Relaxed surfaces of Sc2GeSe4 (Fd-3m)

Miller indices refer to the conventional cell with roughly a = 11.4 Å. A slab's termination, or an adsorbate's site, needn't be the most stable one. Unless it was free, the lattice is the bulk crystal's, which may come from another functional.

A (100) slab (8 Ge, 16 Sc and 32 Se atoms), relaxed in r2SCAN+rVV10 with the first 26 atoms held:
56
Lattice="7.9572 0 0 0 15.9145 0 0 0 26.1532" pbc="T T F"
Se 3.979 0.156 11.56
Se 3.979 3.822 11.56
Se 3.979 8.113 11.56
Se 3.979 11.78 11.56
Sc 1.989 1.989 11.67
Sc 5.968 1.989 11.67
Sc 1.989 9.947 11.67
Sc 5.968 9.947 11.67
Se 0 0.156 11.78
Se 0 3.822 11.78
Se 0 8.113 11.78
Se 0 11.78 11.78
Ge 3.979 5.968 13.077
Ge 3.979 13.925 13.077
Se 1.833 1.989 14.373
Se 6.124 1.989 14.373
Se 1.833 9.947 14.373
Se 6.124 9.947 14.373
Sc 0 0 14.483
Sc 0 3.979 14.483
Sc 0 7.957 14.483
Sc 0 11.936 14.483
Se 1.833 5.968 14.594
Se 6.124 5.968 14.594
Se 1.833 13.925 14.594
Se 6.124 13.925 14.594
Se 2.203 5.825 8.469
Se 5.759 5.826 8.487
Se 2.193 13.953 8.575
Se 5.779 13.956 8.59
Se 2.146 9.831 8.926
Se 5.799 9.826 8.896
Sc 3.981 0.071 8.996
Se 2.116 1.948 8.958
Se 5.844 1.95 8.959
Sc 3.979 3.801 8.983
Sc 3.978 7.666 9.016
Sc 3.986 12.194 9.007
Ge 7.949 8.476 9.055
Ge 0.007 5.794 9.904
Ge 0.01 13.956 10.084
Ge 3.981 1.985 16.005
Ge 4.11 9.947 16.571
Ge 1.494 9.953 17.004
Sc 2.083 5.92 17.162
Sc 5.874 5.856 17.16
Se 0.134 7.912 17.211
Se 0.137 11.985 17.234
Sc 2.082 13.975 17.161
Sc 5.879 14.037 17.159
Se 0.023 4.283 17.266
Se 0.024 15.612 17.267
Se 3.985 4.14 17.539
Se 3.988 15.752 17.544
Se 4.075 12.215 17.849
Se 4.072 7.675 17.853

A (100) slab (4 Ge, 8 Sc and 16 Se atoms), relaxed in r2SCAN+rVV10 with the first 14 atoms held:
28
Lattice="7.9572 0 0 0 7.9572 0 0 0 24.857" pbc="T T F"
Se 1.989 2.145 10.263
Se 1.989 5.812 10.263
Sc 0 3.979 10.374
Sc 3.979 3.979 10.374
Se 5.968 2.145 10.484
Se 5.968 5.812 10.484
Ge 1.989 0 11.78
Se 4.135 3.979 13.077
Se 7.801 3.979 13.077
Sc 5.968 1.989 13.187
Sc 5.968 5.968 13.187
Se 4.135 0 13.297
Se 7.801 0 13.297
Ge 1.989 3.979 14.594
Se 0.224 0 7.401
Se 3.754 0 7.401
Sc 1.989 2.054 7.7
Se 0.145 3.979 7.705
Se 3.834 3.979 7.705
Sc 1.989 5.904 7.7
Ge 5.968 0 8.731
Sc 0.162 0 15.84
Sc 3.817 0 15.84
Se 5.968 1.877 15.974
Se 5.968 6.08 15.974
Se 1.989 1.809 16.241
Se 1.989 6.148 16.241
Ge 5.968 3.979 17.335

A (110) slab (6 Ge, 12 Sc and 24 Se atoms), relaxed in r2SCAN+rVV10 with the first 14 atoms held:
42
Lattice="7.9572 0 0 0 11.2532 0 0 0 25.0027" pbc="T T F"
Ge 5.968 1.407 11.429
Se 0.156 2.924 11.429
Se 3.822 2.924 11.429
Sc 0 5.627 11.429
Sc 3.979 5.627 11.429
Se 4.135 8.329 11.429
Se 7.801 8.329 11.429
Ge 1.989 9.847 11.429
Se 1.989 5.516 13.262
Se 5.968 5.737 13.262
Sc 1.989 2.813 13.418
Sc 5.968 8.44 13.418
Se 1.989 0.11 13.574
Se 5.968 11.143 13.574
Ge 5.968 4.116 7.277
Ge 1.989 7.137 7.277
Se 0.018 2.571 7.474
Se 3.961 2.571 7.474
Se 3.997 8.683 7.474
Se 7.939 8.683 7.474
Sc 0 0 7.912
Sc 3.979 0 7.912
Se 1.989 0.288 9.441
Sc 1.989 3.014 9.393
Sc 5.968 8.239 9.393
Se 5.968 10.965 9.441
Se 5.968 5.565 9.475
Se 1.989 5.688 9.475
Se 0.029 2.773 15.292
Se 3.949 2.773 15.292
Se 4.008 8.48 15.292
Se 7.928 8.48 15.292
Sc 0 0 15.518
Sc 3.979 0 15.518
Ge 0 5.627 15.796
Ge 3.979 5.627 15.796
Sc 1.989 2.743 16.917
Sc 5.968 8.511 16.917
Se 1.989 0.18 17.306
Se 5.968 11.073 17.306
Se 1.989 5.313 17.488
Se 5.968 5.94 17.488

A (311) slab (8 Ge, 16 Sc and 32 Se atoms), relaxed in r2SCAN+rVV10 with the first 22 atoms held:
56
Lattice="7.9572 0 0 -3.9786 13.1956 0 0 0 28.4719" pbc="T T F"
Sc 0 5.998 11.791
Sc 3.979 5.998 11.791
Sc 1.989 12.596 11.791
Ge -1.989 10.197 12.215
Se 1.989 7.703 12.473
Se -0.156 1.153 12.739
Se 4.135 1.153 12.739
Se -1.989 7.609 12.673
Sc 5.968 2.999 13.488
Se -0.156 4.845 14.236
Se 4.135 4.845 14.236
Se 1.989 11.585 14.303
Se -1.989 11.49 14.502
Ge 1.989 8.997 14.76
Sc 0 0 15.184
Sc 3.979 0 15.184
Sc -1.989 6.598 15.184
Ge 1.989 4.199 15.608
Se 5.968 1.705 15.866
Se 1.989 1.611 16.066
Se -0.156 8.35 16.132
Se 4.135 8.35 16.132
Se 0.164 3.586 7.707
Ge -2.049 7.729 7.727
Se 2.025 10.279 7.714
Se -1.981 10.167 7.807
Ge 5.966 3.132 8.699
Sc 0.056 11.782 8.664
Sc 3.997 11.8 8.668
Sc 1.637 5.354 8.761
Se 2.044 0.31 8.898
Se 6.035 0.435 9.247
Se 3.796 7.007 9.185
Se -0.026 7.246 9.351
Sc 2.021 8.945 10.015
Se 1.987 4.318 11.044
Se 6.005 4.252 11.047
Se 0.252 10.742 10.996
Se 3.757 10.737 11.001
Ge 1.982 1.59 11.2
Sc -2.041 10.154 17.001
Se -0.061 11.938 17.611
Se 5.982 5.586 17.71
Se 4.123 12.065 17.689
Se 1.927 5.579 17.766
Ge 6.415 2.945 18.193
Sc 2.163 0.657 18.466
Sc -0.073 7.392 18.482
Sc 4.004 7.226 18.767
Se 1.955 8.965 19.243
Ge 1.988 11.405 19.172
Se 4.329 2.069 19.318
Se -1.97 8.944 19.343
Sc 2.646 3.984 19.736
Se 0.7 2.237 19.873
Se 3.631 5.924 20.934

A (310) slab (12 Ge, 24 Sc and 48 Se atoms), relaxed in r2SCAN+rVV10 with the first 34 atoms held:
84
Lattice="11.2532 0 0 0 17.7929 0 0 0 27.0757" pbc="T T F"
Se 2.924 5.478 11.689
Se 2.703 14.374 11.689
Se 8.329 5.198 11.828
Sc 5.627 5.338 11.759
Se 8.55 14.095 11.828
Sc 0 14.234 11.759
Se 5.516 7.937 12.509
Se 0.11 16.833 12.509
Ge 1.407 3.559 12.648
Sc 2.813 8.007 12.648
Ge 4.22 12.455 12.648
Sc 2.813 16.903 12.648
Se 0.11 8.077 12.788
Se 5.516 16.973 12.788
Sc 5.627 1.779 13.538
Se 8.329 1.919 13.468
Sc 0 10.676 13.538
Se 8.55 10.815 13.468
Se 2.924 1.64 13.608
Se 2.703 10.536 13.608
Se 5.737 4.378 14.288
Se 11.143 13.275 14.288
Ge 9.847 0 14.427
Sc 8.44 4.448 14.427
Ge 7.033 8.896 14.427
Sc 8.44 13.345 14.427
Se 11.143 4.518 14.567
Se 5.737 13.415 14.567
Se 2.703 7.257 15.247
Se 2.924 16.153 15.247
Sc 0 7.117 15.317
Sc 5.627 16.014 15.317
Se 8.55 6.977 15.387
Se 8.329 15.874 15.387
Se 5.625 9.952 7.621
Se 2.871 12.583 8.346
Se 8.225 12.54 8.427
Sc 5.569 12.24 8.633
Ge 1.303 10.787 8.867
Se 5.436 15.083 9.036
Se 5.586 6.238 9.158
Se 0.039 15.284 9.246
Sc 2.724 15.081 9.285
Sc 3.161 6.542 9.43
Ge 8.202 14.836 9.359
Se 8.64 0.341 9.721
Sc 5.846 8.861 9.884
Se 2.841 17.666 10.029
Se 8.537 8.88 10.135
Se 2.894 8.955 10.079
Sc 11.155 0.04 10.155
Ge 5.509 17.452 10.198
Se 11.204 2.66 10.747
Ge 9.978 7.032 10.807
Sc 8.576 11.525 10.855
Sc 8.496 2.569 10.99
Se 5.794 2.707 11.014
Se 5.864 11.322 11.031
Se 0.063 11.641 10.966
Se 0.238 1.133 16.044
Se 5.69 0.814 16.11
Se 0.168 9.748 16.062
Sc 2.869 9.886 16.085
Sc 2.949 0.93 16.22
Ge 4.351 5.423 16.269
Se 5.577 9.795 16.329
Se 2.911 3.575 16.94
Sc 5.528 12.415 16.92
Ge 11.135 12.796 16.878
Se 8.521 3.5 16.997
Se 8.468 12.582 17.047
Sc 0.219 3.594 17.192
Se 3.013 12.114 17.355
Sc 8.788 5.913 17.646
Ge 2.575 15.412 17.717
Se 5.666 14.964 17.83
Sc 8.35 15.167 17.791
Se 11.213 6.217 17.917
Se 11.063 15.165 18.04
Ge 6.93 1.668 18.208
Sc 11.196 0.215 18.443
Se 2.598 17.708 18.649
Se 8.498 17.665 18.73
Se 11.251 2.503 19.455
